Relaxed structures: amorphous Zr52Ba48 oxide

A learned potential made each cell by melting and quenching, and DFT then relaxed it at 0 K.

A cell of the glass, with its volume free (Ba19O61Zr21), relaxed in r2SCAN+rVV10:
101
Lattice="11.9745 0 0 0 11.9745 0 0 0 11.9745" pbc="T T T"
O 10.425 7.878 0.303
Ba 9.824 1.225 0.409
Zr 11.146 9.773 0.548
O 6.353 10.362 0.618
Zr 4.546 3.11 0.652
Zr 1.075 3.481 0.771
O 11.808 5.341 0.877
O 3.237 10.884 0.928
O 6.608 2.845 1.018
Zr 9.936 5.999 1.007
O 2.114 1.663 1.096
O 8.911 4.145 1.176
Ba 5.468 6.945 1.325
O 3.236 8.176 1.418
O 1.017 9.649 1.537
Zr 1.102 0.021 1.657
O 10.49 10.432 2.426
O 4.284 3.64 2.534
Ba 8.031 9.468 2.479
O 11.662 1.057 2.638
Zr 7.763 3.167 2.722
O 1.296 3.901 2.687
O 9.305 6.921 2.666
O 8.757 1.404 2.796
Zr 3.053 9.702 2.84
O 6.788 5.247 2.866
Ba 1.987 6.253 3.123
O 2.12 11.458 3.376
O 4.869 9.936 3.548
O 4.357 6.313 3.832
Zr 10.13 0.107 3.927
Ba 2.629 2.077 3.851
O 8.91 4.241 4.08
O 6.452 2.726 4.216
Ba 11.296 3.631 4.153
Zr 5.217 4.539 4.188
Zr 8.184 6.212 4.237
O 7.325 8.022 4.44
O 2.194 8.675 4.394
Ba 11.497 8.831 4.369
Ba 6.13 0.045 4.538
O 8.536 10.939 4.464
O 10.142 1.616 5.272
O 11.304 11.239 5.438
O 3.887 3.763 5.54
O 9.714 6.798 5.528
Ba 5.07 8.192 5.473
O 6.702 5.314 5.607
O 4.044 0.932 5.731
O 0.741 5.534 5.707
O 0.877 2.241 5.858
Ba 2.036 11.177 5.99
Ba 8.366 3.041 6.225
Ba 8.374 9.289 6.55
O 10.708 4.202 6.9
Zr 11.029 6.246 6.943
Zr 11.313 1.102 6.968
O 11.778 8.195 7.006
Zr 4.213 2.393 7.058
Ba 2.232 7.399 7.071
O 6.265 10.769 7.088
Zr 1.045 3.842 7.177
O 3.568 9.599 7.355
O 5.994 3.193 7.626
Zr 6.231 5.403 7.593
O 4.504 6.194 7.599
O 7.284 7.13 7.759
O 9.586 1.193 8.005
O 0.506 11.771 8.004
O 2.775 3.274 8.172
O 0.161 2.472 8.369
O 0.815 5.512 8.395
Zr 4.753 10.754 8.392
O 4.222 0.69 8.45
O 10.053 6.51 8.766
Ba 11.119 9.918 8.862
Ba 7.165 1.144 8.96
O 8.588 9.065 9.288
Ba 10.321 3.694 9.498
O 7.071 5.16 9.504
Zr 8.237 6.972 9.573
Ba 1.729 1.196 9.94
Ba 3.621 5.298 9.859
O 6.21 10.946 10.024
O 3.64 10.302 10.38
O 8.212 2.649 10.633
Ba 0.183 6.668 10.557
O 2.644 7.445 10.724
O 0.501 9.201 10.898
Zr 7.623 9.76 10.954
O 8.983 5.689 11.169
O 7.2 7.841 11.254
O 11.775 2.724 11.434
Zr 7.481 4.192 11.528
O 4.688 1.331 11.605
O 5.431 4.72 11.715
Zr 2.396 9.137 11.681
O 9.295 10.547 11.722
Zr 4.824 11.337 11.732
O 2.765 4.002 11.836
O 11.946 11.661 11.969

A cell of the glass, with its volume free (Ba19O59Zr20), relaxed in r2SCAN+rVV10:
98
Lattice="12.0514 0 0 0 12.0514 0 0 0 12.0514" pbc="T T T"
O 11.283 3.373 0.09
Zr 0.009 1.359 0.249
O 6.787 4.557 0.318
Zr 8.385 8.845 0.319
O 6.581 7.532 0.364
O 0.643 11.431 0.472
O 4.408 2.576 0.603
O 9.795 10.308 0.603
Ba 8.535 0.468 0.709
O 2.031 4.929 0.799
Zr 5.207 5.969 0.81
Zr 5.179 9.266 0.779
O 3.958 7.57 0.913
O 9.274 7.23 1.044
O 7.036 10.19 1.169
O 12.049 8.634 1.258
Ba 9.321 4.449 1.525
O 1.485 2.449 1.552
O 3.729 10.353 1.63
O 11.675 5.825 1.686
Zr 11.486 10.505 1.821
O 11.041 0.643 2.04
Ba 6.141 2.813 2.34
Zr 0.799 4.318 2.29
Zr 10.744 7.427 2.489
Ba 2.264 8.341 2.598
O 5.222 5.256 2.66
Ba 2.447 0.198 3.231
O 10.178 9.375 3.243
O 8.606 1.285 3.311
O 11.039 3.478 3.258
O 0.611 10.454 3.479
O 9.545 6.145 3.568
Ba 7.876 10.533 3.653
Zr 10.624 1.478 3.89
O 1.656 5.146 3.903
O 8.009 3.895 3.975
O 0.073 7.771 3.995
O 6.004 8.81 4.041
Ba 6.957 6.429 4.274
O 5.706 2.15 4.729
Zr 9.877 4.601 4.873
O 3.973 11.126 4.912
O 0.42 1.49 4.97
Ba 3.869 4.125 5.097
O 2.851 7.991 5.091
Zr 11.497 9.5 5.05
O 10.445 11.712 5.117
Zr 7.669 2.174 5.171
Zr 4.459 9.263 5.194
O 9.871 2.582 5.538
Zr 1.173 6.657 5.469
O 7.642 0.128 5.69
O 11.447 5.515 5.792
O 8.666 5.433 6.246
O 9.645 9.302 6.169
O 0.716 10.688 6.267
O 5.58 5.387 6.476
O 0.224 8.144 6.528
Zr 11.929 0.332 6.559
O 2.154 5.608 6.813
Zr 8.93 11.093 6.811
Ba 5.204 0.326 6.892
Ba 0.538 3.578 6.919
O 7.445 2.847 7.058
O 4.913 9.435 7.065
O 3.17 2.732 7.34
Zr 7.144 4.887 7.506
Ba 10.202 7.029 7.671
Ba 2.265 9.456 7.826
O 10.362 11.968 7.877
O 0.725 1.299 8.095
O 7.669 11.085 8.282
O 7.638 6.621 8.457
Ba 3.793 5.03 8.69
O 3.305 11.973 8.711
Zr 2.551 1.686 8.93
O 10.556 3.714 8.851
Ba 6.481 8.986 9.041
Ba 8.843 1.794 9.105
O 6.57 4.206 9.399
O 1.582 4.176 9.929
O 4.009 2.695 10.063
O 1.222 9.307 10.067
Ba 10.981 10.453 10.205
Zr 11.673 4.242 10.339
O 11.115 6.107 10.366
O 8.731 8.718 10.48
Ba 8.358 5.983 10.68
O 1.635 1.647 10.995
Zr 5.797 3.256 11.013
O 4.935 9.694 10.991
O 10.541 0.837 11.134
O 7.197 1.898 11.224
Ba 2.803 11.097 11.196
O 4.286 4.977 11.351
Ba 1.152 7.159 11.489
Zr 2.751 3.315 11.849

A cell of the glass, with its volume free (Ba19O61Zr21), relaxed in r2SCAN+rVV10:
101
Lattice="11.9189 0 0 0 11.9189 0 0 0 11.9189" pbc="T T T"
O 4.795 10.308 0.021
Ba 9.759 9.867 0.089
O 7.704 11.409 0.196
Ba 6.456 3.253 0.315
O 3.536 3.958 0.608
O 7.823 5.934 0.706
Zr 4.042 11.918 0.822
Zr 0.709 11.78 0.907
O 7.626 8.676 0.999
Ba 0.629 4.15 1.109
O 4.633 6.42 1.197
Ba 2.908 8.546 1.315
O 10.255 5.378 1.37
Zr 6.767 10.498 1.688
O 0.357 1.552 1.842
O 2.454 11.187 1.92
Zr 6.7 7.147 2.042
O 11.365 10.673 1.975
O 8.469 2.817 2.098
O 5.392 0.036 2.268
Zr 8.623 4.733 2.471
Zr 4.312 4.64 2.621
O 5.619 8.804 2.627
O 6.465 4.968 2.755
O 8.061 11.17 3.008
O 4.61 2.797 3.076
O 2.269 4.65 3.147
O 8.109 7.056 3.426
Ba 10.289 0.804 3.479
Ba 10.88 6.94 3.633
O 1.82 7.785 3.616
Ba 6.8 1.526 3.759
Ba 2.356 1.555 3.761
O 9.499 4.79 4.229
O 4.321 5.871 4.382
Zr 2.282 6.132 4.539
Ba 4.337 8.929 4.788
Ba 8.562 9.489 4.758
O 3.158 11.148 5.179
O 0.501 5.643 5.389
Ba 0.818 10.117 5.43
Ba 6.846 5.819 5.473
O 5.888 10.834 5.503
O 0.376 1.417 5.571
O 10.467 11.1 5.57
O 8.911 1.647 5.982
O 11.04 7.994 6.001
Zr 4.538 0.228 6.245
O 3.042 1.708 6.207
O 5.863 1.918 6.191
Ba 10.722 3.745 6.216
O 7.031 8.167 6.381
O 2.53 7.021 6.479
O 8.151 10.729 7.005
Zr 0.429 6.918 7.092
Zr 9.695 0.042 7.2
Zr 1.314 1.322 7.323
Zr 7.487 2.37 7.327
O 7.976 4.316 7.35
Zr 6.375 9.794 7.368
Ba 4.045 3.554 7.496
O 4.424 8.796 7.643
O 0.978 3.308 7.827
O 1.489 11.189 7.9
O 5.36 5.871 7.964
O 5.095 11.46 8.011
O 11.286 5.589 8.059
Zr 3.77 7.053 8.212
Ba 9.344 8.194 8.196
O 11.388 0.8 8.344
O 8.564 1.276 8.617
O 0.262 8.626 8.561
O 2.972 1.542 8.896
O 6.252 2.956 8.921
O 1.673 6.427 8.897
O 10.1 10.509 8.861
Zr 7.021 4.871 9.224
O 7.021 9.603 9.224
Zr 0.027 10.796 9.314
Zr 0.839 4.511 9.388
Ba 3.39 10.445 9.553
O 8.19 6.503 9.746
O 2.985 4.332 9.832
Ba 6.682 0.203 10.014
O 3.797 7.509 10.189
Zr 0.64 7.652 10.402
Ba 10.31 2.077 10.456
O 8.387 4.034 10.59
Zr 2.942 2.277 10.678
O 0.997 2.881 10.747
O 11.157 4.753 10.656
O 5.611 5.242 10.669
Ba 6.297 7.97 10.818
O 10.625 7.52 10.923
O 1.099 9.497 10.974
O 11.463 11.744 11.097
Zr 3.71 5.621 11.349
Zr 9.458 5.734 11.277
O 2.34 0.462 11.502
O 4.744 1.48 11.485
O 1.737 6.453 11.736

A cell of the glass, with its volume free (Ba19O59Zr20), relaxed in r2SCAN+rVV10:
98
Lattice="11.9 0 0 0 11.9 0 0 0 11.9" pbc="T T T"
Ba 4.43 4.582 0.082
O 1.709 4.67 0.061
O 5.183 1.745 0.275
O 7.547 7.755 0.304
O 7.887 10.647 0.457
O 0.406 1.424 0.558
Ba 7.714 1.765 0.827
O 10.95 3.981 0.753
Ba 8.861 5.358 0.907
Zr 9.091 8.945 1.051
O 3.648 11.316 1.091
Zr 0.851 3.278 1.233
Ba 0.477 6.631 1.255
O 0.902 9.929 1.361
Zr 11.332 11.829 1.677
O 2.821 2.474 1.846
O 6.84 4.234 1.782
Zr 4.583 1.131 2.084
O 9.933 7.445 2.098
O 9.973 10.291 2.359
Zr 2.572 10.269 2.466
O 10.081 1.143 2.615
O 3.922 5.16 2.6
O 3.824 8.688 2.604
O 6.387 0.502 2.672
O 0.884 3.881 3.212
O 0.835 0.038 3.254
Zr 5.876 4.626 3.383
O 4.857 2.78 3.579
O 1.569 7.037 3.568
O 3.743 11.761 3.584
Zr 2.893 3.542 3.686
Zr 3.576 6.894 3.803
O 5.841 6.611 3.857
Ba 11.591 9.039 3.87
Ba 8.459 11.628 4.106
O 2.033 9.93 4.518
Ba 11.356 1.979 4.692
O 7.205 4.244 4.879
Ba 5.15 9.75 4.858
Zr 2.277 0.019 5.006
O 2.459 2.142 5.111
O 3.228 5.016 5.089
Ba 8.104 6.84 5.094
Ba 0.659 5.622 5.46
O 3.843 7.746 5.57
O 10.323 4.212 5.722
O 10.506 10.722 5.777
O 10.684 7.609 5.95
O 8.018 1.702 6.037
Ba 5.379 1.882 5.97
O 7.938 9.387 5.963
Zr 8.545 3.701 6.318
O 3.707 11.305 6.332
O 0.925 0.421 6.465
Zr 9.994 9.177 6.923
Ba 2.114 8.815 7.125
O 8.048 5.411 7.28
O 10.325 1.382 7.425
Ba 4.432 6.055 7.59
O 6.669 11.738 7.599
O 5.278 9.342 7.68
Zr 11.48 11.693 7.737
Ba 1.977 2.514 7.881
O 1.621 6.25 7.863
Zr 7.182 9.774 7.854
Zr 8.418 1.021 7.984
O 11.626 9.606 8.078
O 4.177 1.312 8.152
O 5.776 3.545 8.183
Ba 10.617 5.941 8.336
O 8.706 8.163 8.265
O 8.608 3.096 8.379
O 9.224 10.945 8.368
Zr 4.377 11.192 8.352
Zr 7.267 4.582 9.147
O 0.392 4.048 9.22
O 2.794 10.382 9.193
O 0.443 0.567 9.314
O 6.433 6.467 9.473
Zr 5.238 2.075 9.866
Zr 1.631 5.58 9.887
O 7.229 9.59 9.907
O 3.542 5.922 9.977
O 8.287 0.902 10.086
O 5.141 11.877 10.123
O 3.503 2.832 10.206
O 8.879 5.725 10.205
Zr 7.946 7.563 10.169
Ba 10.742 2.399 10.366
O 0.508 7.044 10.598
Ba 0.478 9.573 10.595
Zr 8.847 10.924 10.607
O 6.716 3.43 10.695
Ba 2.475 0.626 11.087
O 9.714 8.864 11.051
O 10.505 11.445 11.61
Ba 5.481 9.832 11.884

A cell of the glass, with its volume free (Ba19O61Zr21), relaxed in r2SCAN+rVV10:
101
Lattice="12.0694 0 0 0 12.0694 0 0 0 12.0694" pbc="T T T"
O 0.372 9.597 0.185
O 1.374 2.682 0.28
O 9.3 4.748 0.531
Zr 8.012 11.946 0.617
Zr 4.901 10.035 0.755
Zr 11.313 11.158 0.782
O 6.687 1.464 1.002
Ba 9.29 8.017 1.078
O 2.925 9.32 1.131
O 9.882 0.644 1.199
O 11.621 6.454 1.253
O 5.345 8.22 1.45
O 2.263 0.506 1.473
O 11.325 3.227 2.048
Zr 0.897 2.006 2.143
Ba 7.283 4.014 2.209
Ba 1.743 7.271 2.289
Ba 4.609 1.448 2.396
O 4.948 11.065 2.394
O 4.958 5.612 2.48
O 10.542 10.101 2.464
O 11.97 0.261 2.647
Zr 11.014 5.151 2.596
O 8.043 11.648 2.72
O 7.644 7.77 2.982
Zr 9.91 0.083 3.333
Zr 5.713 7.324 3.259
Ba 2.513 10.859 3.432
O 9.135 5.11 3.598
O 0.639 5.216 3.6
O 2.07 2.226 3.7
O 10.567 7.253 3.768
O 0.925 8.958 3.836
O 5.816 2.846 4.194
Zr 11.083 9.172 4.197
Ba 3.346 4.406 4.272
O 4.83 8.769 4.431
O 9.93 1.641 4.451
Zr 8.616 6.93 4.617
Ba 6.686 10.659 4.722
O 6.624 6.351 4.904
O 10.508 11.061 5.055
O 2.963 6.689 5.217
O 9.009 8.857 5.279
Ba 0.252 1.466 5.542
Ba 9.086 3.587 5.621
Zr 5.54 2.238 6.049
Ba 0.38 6.355 5.959
Zr 3.63 8.334 6.012
O 2.657 10.103 6.041
O 5.169 0.303 6.08
O 11.647 8.951 6.317
O 11.621 3.711 6.491
O 9.1 6.081 6.454
O 4.099 3.471 6.636
Zr 9.684 10.04 6.862
O 7.109 2.943 7.004
O 8.076 11.081 7.125
Ba 5.983 5.548 7.269
Zr 1.056 9.937 7.296
O 1.282 12.008 7.305
O 2.047 8.071 7.604
O 4.797 8.175 7.669
O 11.131 10.865 8.208
O 11.428 5.975 8.348
O 9.273 8.565 8.26
Ba 8.306 1.151 8.45
Zr 11.385 3.828 8.439
Zr 9.47 6.545 8.398
Ba 4.054 11.657 8.393
O 11.109 1.733 8.762
Zr 0.382 0.275 9.144
Ba 3.364 3.408 9.095
O 7.583 6.206 9.062
Zr 3.355 7.659 9.175
O 5.658 1.495 9.317
O 4.051 5.877 9.394
O 1.461 10.251 9.366
O 0.913 3.88 9.505
O 9.614 4.288 9.467
O 2.208 1.103 9.582
Ba 6.993 8.74 9.874
Ba 11.072 9.1 10.101
O 9.799 6.905 10.532
O 4.293 8.817 10.568
O 1.865 7.697 10.65
O 8.1 1.122 10.979
Zr 8.307 5.372 10.972
Ba 0.164 5.823 10.986
Zr 6.206 2.096 11.136
O 0.198 0.169 11.264
O 6.658 4.042 11.28
Zr 2.21 9.627 11.363
O 3.512 11.267 11.419
Zr 2.493 1.104 11.64
Ba 10.516 2.534 11.662
O 4.213 2.169 11.764
O 7.265 6.871 11.76
O 6.708 10.537 11.942
O 9.669 10.485 11.88
Ba 4.903 6.161 11.991

A cell of the glass, with its volume free (Ba19O61Zr21), relaxed in r2SCAN+rVV10:
101
Lattice="11.9905 0 0 0 11.9905 0 0 0 11.9905" pbc="T T T"
O 4.422 11.426 0.267
O 8.87 4.919 0.357
Zr 4.704 9.367 0.39
Ba 1.678 3.137 0.547
Ba 2.247 6.759 0.457
O 11.591 1.366 0.605
O 8.717 2.258 0.694
O 6.776 9.459 0.806
O 8.082 11.73 0.788
Ba 7.628 7.034 0.872
O 4.844 7.335 0.856
O 10.621 11.015 1.014
O 4.094 1.978 1.138
Zr 11.751 9.247 1.213
O 0.247 5.196 1.253
O 10.107 8.107 1.496
Ba 5.024 4.199 1.768
O 1.288 10.819 1.756
Ba 10.563 3.507 2.031
Zr 11.885 0.186 2.303
O 0.913 8.09 2.372
O 4.143 9.352 2.436
O 3.295 5.955 2.733
Ba 8.658 9.967 2.679
Ba 3.683 0.107 2.761
O 1.296 1.571 2.852
Zr 4.623 7.389 2.903
O 6.341 6.324 3.023
Ba 7.832 1.62 3.112
O 10.417 1.096 3.435
Ba 11.266 6.526 3.387
O 11.123 10.485 3.694
O 6.429 3.654 3.777
O 5.907 0.274 4.052
O 8.835 7.062 4.246
O 9.293 4.064 4.257
Ba 1.738 9.41 4.361
O 3.125 2.902 4.549
Zr 7.471 5.181 4.493
O 0.305 3.916 4.663
Zr 1.357 2.085 4.855
O 3.953 7.673 4.912
Ba 2.602 5.369 5.093
Zr 10.624 11.836 5.141
O 8.571 11.702 5.157
O 0.92 11.916 5.211
Zr 6.535 11.272 5.592
O 6.613 6.726 5.695
Zr 10.595 3.67 5.828
O 0.796 7.07 5.771
O 11.296 1.762 5.937
O 7.286 9.275 5.971
Ba 5.188 2.713 6.117
Zr 8.561 7.633 6.113
O 4.798 10.23 6.051
Zr 5.383 8.267 6.174
O 7.21 4.258 6.316
O 9.689 5.657 6.484
O 2.112 1.688 6.822
O 10.294 8.23 6.923
O 6.283 0.491 7.098
O 10.876 11.349 7.148
Zr 11.516 6.565 7.174
Zr 0.744 0.275 7.429
O 9.487 3.116 7.518
O 11.85 4.439 7.469
Zr 8.232 4.793 7.945
O 7.843 6.895 8.052
O 5.011 8.078 8.108
Ba 8.588 0.793 8.236
O 4.453 4.386 8.247
O 1.709 10.832 8.481
Ba 4.569 11.262 8.616
O 0.101 1.512 8.897
Ba 2.26 3.311 8.851
O 0.167 7.16 8.91
Ba 2.408 8.31 8.964
Zr 10.992 3.261 9.161
O 7.11 3.717 9.235
Ba 10.649 9.499 9.183
Zr 6.644 7.853 9.442
O 9.519 4.73 9.659
Zr 5.247 4.53 10.028
O 3.611 1.367 10.18
O 6.471 0.208 10.343
O 9.609 2.132 10.298
O 8.251 8.753 10.291
O 5.744 9.514 10.344
O 0.266 4.042 10.418
O 9.243 11.359 10.362
O 6.243 6.252 10.497
Zr 8.256 3.522 11.111
O 3.581 4.586 11.11
Ba 10.949 6.242 11.234
O 3.092 9.082 11.209
Zr 7.445 10.567 11.174
Ba 1.829 11.375 11.186
O 0.225 8.853 11.354
Zr 5.039 1.264 11.5
O 6.145 3.162 11.505
Zr 9.712 0.633 11.901
